Relaxed structures: P-6m2 TaN(11-20) on Pnma TiSi(110)

5 cells of TaN(11-20) on 2 of TiSi(110), with [1-100] along [001]; the film is strained by +3.4% and −1.7% in the plane and +0.2% along its normal. The learned potential PET-MAD placed the film on the substrate, for up to three pairs of terminations. DFT then relaxed up to 6 Å on each side of the interface, with the rest of the substrate held and the rest of the film rigid, and the same atoms of each slab alone.

The interface (40 N, 32 Si, 40 Ta and 32 Ti atoms), relaxed in r2SCAN+rVV10:
144
Lattice="4.9881 0 0 0 14.8865 0 0 0 38.4" pbc="T T F"
Ti 1.946 5.649 7.514
Ti 1.946 13.092 7.514
Si 4.44 4.837 7.586
Si 4.44 12.28 7.586
Si 1.782 0.674 7.81
Si 1.782 8.117 7.81
Ti 4.365 7.326 8.464
Ti 4.365 14.769 8.464
Ti 0.637 2.788 8.891
Ti 0.637 10.232 8.891
Si 3.182 2.089 9.061
Si 3.182 9.532 9.061
Si 0.682 5.229 9.574
Si 0.682 12.672 9.574
Ti 3.116 4.489 9.948
Ti 3.116 11.932 9.948
Ti 1.85 7.371 10.393
Ti 1.85 14.814 10.393
Si 4.242 6.614 10.856
Si 4.242 14.057 10.856
Si 1.804 2.362 11.089
Si 1.804 9.805 11.089
Ti 4.354 1.622 11.494
Ti 4.354 9.065 11.494
Ti 0.635 4.475 12
Ti 0.635 11.918 12
Si 3.214 3.738 12.397
Si 3.214 11.181 12.397
Si 0.722 6.939 12.667
Si 0.722 14.382 12.667
Ti 3.133 6.191 13.084
Ti 3.133 13.634 13.084
Ti 1.855 1.627 13.554
Ti 1.855 9.07 13.554
Si 4.253 0.833 14.015
Si 4.26 8.321 13.96
Si 1.764 4.101 14.201
Si 1.804 11.576 14.271
Ti 4.352 3.335 14.616
Ti 4.368 10.815 14.646
Ti 0.627 6.194 15.133
Ti 0.65 13.654 15.264
Si 3.156 5.481 15.499
Si 3.212 12.9 15.748
Si 0.733 1.22 15.829
Si 0.722 8.672 15.773
Ti 3.129 7.905 16.266
Ti 3.111 0.465 16.485
Ti 1.883 3.345 16.557
Ti 1.85 10.799 16.668
Si 4.247 10.084 17.043
Si 4.276 2.652 17.057
Ti 4.408 5.121 17.56
Si 1.897 5.659 17.601
Si 1.74 13.19 17.789
Ti 0.621 7.763 18.099
Ti 0.609 0.672 18.263
Ti 4.279 12.517 18.348
Si 0.782 3.379 18.768
Si 0.745 10.203 18.801
Si 3.343 6.937 19.122
Ti 3.11 9.497 19.217
Si 2.9 14.787 19.321
Ti 3.108 2.606 19.351
Ta 0.31 5.138 20.686
Ta 0.395 14.12 20.744
N 3.78 0.774 20.81
Ta 0.357 8.199 20.814
Ta 0.429 2.192 20.921
N 3.721 6.645 20.881
Ta 0.314 11.189 20.948
N 3.85 12.619 20.864
N 3.781 3.622 20.965
N 3.791 9.653 21.03
N 1.254 0.68 22.239
Ta 2.876 5.165 22.201
N 1.22 6.659 22.18
Ta 2.876 8.16 22.24
Ta 2.886 11.143 22.241
N 1.271 12.665 22.227
Ta 2.915 14.106 22.183
Ta 2.91 2.205 22.275
N 1.23 3.715 22.262
N 1.233 9.654 22.288
N 3.73 0.697 23.715
N 3.722 3.695 23.741
Ta 0.392 5.182 23.691
N 3.71 6.661 23.708
Ta 0.392 8.156 23.72
N 3.723 12.638 23.719
Ta 0.412 14.114 23.703
Ta 0.402 2.201 23.755
N 3.715 9.643 23.751
Ta 0.391 11.136 23.757
N 1.233 0.707 25.187
Ta 2.895 2.202 25.188
N 1.226 3.699 25.188
Ta 2.889 5.181 25.165
N 1.223 6.667 25.175
Ta 2.889 8.154 25.175
N 1.225 9.642 25.195
Ta 2.891 11.136 25.183
N 1.231 12.63 25.186
Ta 2.897 14.112 25.167
N 3.728 0.712 26.648
N 3.728 3.69 26.648
N 3.728 6.667 26.648
N 3.728 9.644 26.648
N 3.728 12.622 26.648
Ta 0.394 2.204 26.654
Ta 0.394 5.181 26.654
Ta 0.394 8.158 26.654
Ta 0.394 11.135 26.654
Ta 0.394 14.113 26.654
N 1.222 0.712 28.088
Ta 2.888 2.202 28.106
N 1.222 3.69 28.088
Ta 2.888 5.179 28.106
N 1.222 6.667 28.088
Ta 2.888 8.157 28.106
N 1.222 9.644 28.088
Ta 2.888 11.134 28.106
N 1.222 12.622 28.088
Ta 2.888 14.111 28.106
N 3.719 0.713 29.607
Ta 0.399 2.205 29.623
N 3.719 3.69 29.607
Ta 0.399 5.182 29.623
N 3.719 6.668 29.607
Ta 0.399 8.159 29.623
N 3.719 9.645 29.607
Ta 0.399 11.137 29.623
N 3.719 12.622 29.607
Ta 0.399 14.114 29.623
N 1.315 0.715 30.909
Ta 2.755 2.205 30.929
N 1.315 3.692 30.909
Ta 2.755 5.182 30.929
N 1.315 6.67 30.909
Ta 2.755 8.159 30.929
N 1.315 9.647 30.909
Ta 2.755 11.137 30.929
N 1.315 12.624 30.909
Ta 2.755 14.114 30.929

The strained slab of P-6m2 TaN(11-20) alone (40 N and 40 Ta atoms), relaxed in r2SCAN+rVV10:
80
Lattice="4.9881 0 0 0 14.8865 0 0 0 23.04" pbc="T T F"
N 3.836 0.705 6.545
Ta 0.269 2.194 6.497
N 3.835 3.682 6.545
Ta 0.269 5.171 6.497
N 3.835 6.66 6.545
Ta 0.269 8.149 6.497
N 3.835 9.637 6.545
Ta 0.269 11.126 6.497
N 3.835 12.614 6.545
Ta 0.269 14.103 6.497
N 1.226 0.705 7.835
Ta 2.874 2.194 7.828
N 1.226 3.682 7.835
Ta 2.874 5.171 7.828
N 1.226 6.66 7.835
Ta 2.874 8.148 7.828
N 1.226 9.637 7.835
Ta 2.874 11.126 7.828
N 1.226 12.614 7.835
Ta 2.874 14.103 7.828
N 3.689 0.705 9.34
Ta 0.37 2.194 9.331
N 3.689 3.682 9.34
Ta 0.37 5.171 9.331
N 3.689 6.66 9.34
Ta 0.37 8.148 9.331
N 3.689 9.637 9.34
Ta 0.37 11.126 9.331
N 3.689 12.614 9.34
Ta 0.37 14.103 9.331
N 1.199 0.705 10.793
Ta 2.861 2.194 10.782
N 1.199 3.683 10.793
Ta 2.861 5.171 10.782
N 1.199 6.66 10.793
Ta 2.861 8.148 10.782
N 1.199 9.637 10.793
Ta 2.861 11.126 10.782
N 1.199 12.614 10.793
Ta 2.861 14.103 10.782
N 3.699 0.704 12.254
Ta 0.364 2.195 12.261
N 3.699 3.681 12.254
Ta 0.364 5.172 12.261
N 3.699 6.658 12.254
Ta 0.364 8.149 12.261
N 3.699 9.635 12.254
Ta 0.364 11.127 12.261
N 3.699 12.613 12.254
Ta 0.364 14.104 12.261
N 1.192 0.703 13.695
Ta 2.858 2.193 13.713
N 1.192 3.681 13.695
Ta 2.858 5.17 13.713
N 1.192 6.658 13.695
Ta 2.858 8.148 13.713
N 1.192 9.635 13.695
Ta 2.858 11.125 13.713
N 1.192 12.613 13.695
Ta 2.858 14.102 13.713
N 3.69 0.704 15.213
Ta 0.369 2.196 15.229
N 3.69 3.681 15.213
Ta 0.369 5.173 15.229
N 3.69 6.659 15.213
Ta 0.369 8.15 15.229
N 3.69 9.636 15.213
Ta 0.369 11.128 15.229
N 3.69 12.613 15.213
Ta 0.369 14.105 15.229
N 1.285 0.706 16.515
Ta 2.725 2.196 16.536
N 1.285 3.684 16.515
Ta 2.725 5.173 16.536
N 1.285 6.661 16.515
Ta 2.725 8.151 16.536
N 1.285 9.638 16.515
Ta 2.725 11.128 16.536
N 1.285 12.615 16.515
Ta 2.725 14.105 16.536

The interface (40 N, 32 Si, 40 Ta and 32 Ti atoms), relaxed in r2SCAN+rVV10:
144
Lattice="4.9881 0 0 0 14.8865 0 0 0 38.4" pbc="T T F"
Si 1.836 0.611 7.327
Si 1.836 8.054 7.327
Ti 4.349 0.014 7.944
Ti 4.349 7.457 7.944
Ti 0.602 2.746 8.445
Ti 0.602 10.189 8.445
Si 3.133 2.145 8.528
Si 3.133 9.588 8.528
Si 0.633 5.261 8.798
Si 0.633 12.705 8.798
Ti 3.092 4.509 9.457
Ti 3.092 11.953 9.457
Ti 1.853 7.362 9.855
Ti 1.853 14.805 9.855
Si 4.268 6.593 10.275
Si 4.268 14.037 10.275
Si 1.816 2.371 10.579
Si 1.816 9.814 10.579
Ti 4.36 1.622 10.953
Ti 4.36 9.065 10.953
Ti 0.645 4.509 11.394
Ti 0.645 11.952 11.394
Si 3.232 3.751 11.861
Si 3.232 11.195 11.861
Si 0.725 6.955 12.127
Si 0.725 14.399 12.127
Ti 3.129 6.202 12.548
Ti 3.129 13.646 12.548
Ti 1.855 1.627 12.999
Ti 1.855 9.07 12.999
Si 4.266 0.879 13.417
Si 4.266 8.322 13.417
Si 1.772 4.101 13.695
Si 1.772 11.544 13.695
Ti 4.349 3.353 14.113
Ti 4.349 10.796 14.113
Ti 0.584 13.681 14.518
Ti 0.691 6.239 14.631
Si 3.146 12.96 14.873
Si 3.27 5.47 15.066
Si 0.706 1.281 15.289
Si 0.743 8.714 15.286
Ti 3.116 0.534 15.607
Ti 3.188 7.937 15.771
Ti 1.895 3.431 16.248
Ti 1.809 10.83 16.187
Si 4.307 2.609 16.724
Si 4.207 10.012 16.658
Si 1.724 13.27 16.726
Ti 4.309 12.488 16.899
Si 1.946 5.96 16.969
Ti 4.525 5.212 17.387
Ti 0.811 8.096 17.745
Ti 0.546 0.417 17.759
Si 3.077 14.66 17.945
Si 0.848 3.019 18.582
Si 3.489 7.4 18.607
Si 0.415 10.595 18.593
Si 3.517 3.598 19.09
Si 4.394 13.109 19.116
Ti 1.903 12.749 19.326
Ti 1.955 5.514 19.519
Ti 2.655 9.826 19.513
Ti 2.483 1.292 19.742
Ta 4.636 5.461 20.93
Ta 4.873 8.514 20.88
Ta 4.8 2.478 21.032
N 1.295 6.842 21.008
N 1.286 4.135 21.103
N 1.451 9.932 21.133
Ta 4.849 11.465 21.057
Ta 4.838 14.46 21.106
N 1.402 12.942 21.218
N 1.369 1.04 21.265
N 3.892 3.993 22.45
Ta 2.191 5.499 22.412
N 3.909 7.002 22.37
Ta 2.285 8.449 22.379
N 3.968 9.935 22.427
Ta 2.297 11.437 22.435
N 3.929 1.049 22.52
Ta 2.256 2.545 22.484
N 3.949 12.942 22.482
Ta 2.288 14.429 22.482
Ta 4.748 2.527 23.945
N 1.413 4.017 23.937
Ta 4.727 5.501 23.909
N 1.421 6.988 23.901
Ta 4.765 8.465 23.88
N 1.457 9.946 23.914
Ta 4.779 11.439 23.935
N 1.443 1.039 23.969
N 1.454 12.927 23.958
Ta 4.772 14.429 23.963
N 3.93 1.03 25.412
Ta 2.26 2.524 25.395
N 3.917 4.019 25.395
Ta 2.251 5.501 25.375
N 3.921 6.986 25.375
Ta 2.266 8.468 25.361
N 3.936 9.952 25.383
Ta 2.273 11.441 25.384
N 3.936 12.93 25.401
Ta 2.269 14.426 25.399
N 1.427 1.027 26.853
Ta 4.762 2.519 26.86
N 1.427 4.005 26.853
Ta 4.762 5.496 26.86
N 1.427 6.982 26.853
Ta 4.762 8.473 26.86
N 1.427 9.959 26.853
Ta 4.762 11.45 26.86
N 1.427 12.937 26.853
Ta 4.762 14.428 26.86
N 3.934 1.027 28.294
Ta 2.268 2.517 28.312
N 3.934 4.005 28.294
Ta 2.268 5.494 28.312
N 3.934 6.982 28.294
Ta 2.268 8.472 28.312
N 3.934 9.959 28.294
Ta 2.268 11.449 28.312
N 3.934 12.937 28.294
Ta 2.268 14.426 28.312
N 1.436 1.028 29.813
Ta 4.757 2.52 29.829
N 1.436 4.005 29.813
Ta 4.757 5.497 29.829
N 1.436 6.983 29.813
Ta 4.757 8.474 29.829
N 1.436 9.96 29.813
Ta 4.757 11.452 29.829
N 1.436 12.937 29.813
Ta 4.757 14.429 29.829
N 3.841 1.03 31.115
Ta 2.401 2.52 31.135
N 3.841 4.007 31.115
Ta 2.401 5.497 31.135
N 3.841 6.985 31.115
Ta 2.401 8.475 31.135
N 3.841 9.962 31.115
Ta 2.401 11.452 31.135
N 3.841 12.939 31.115
Ta 2.401 14.429 31.135
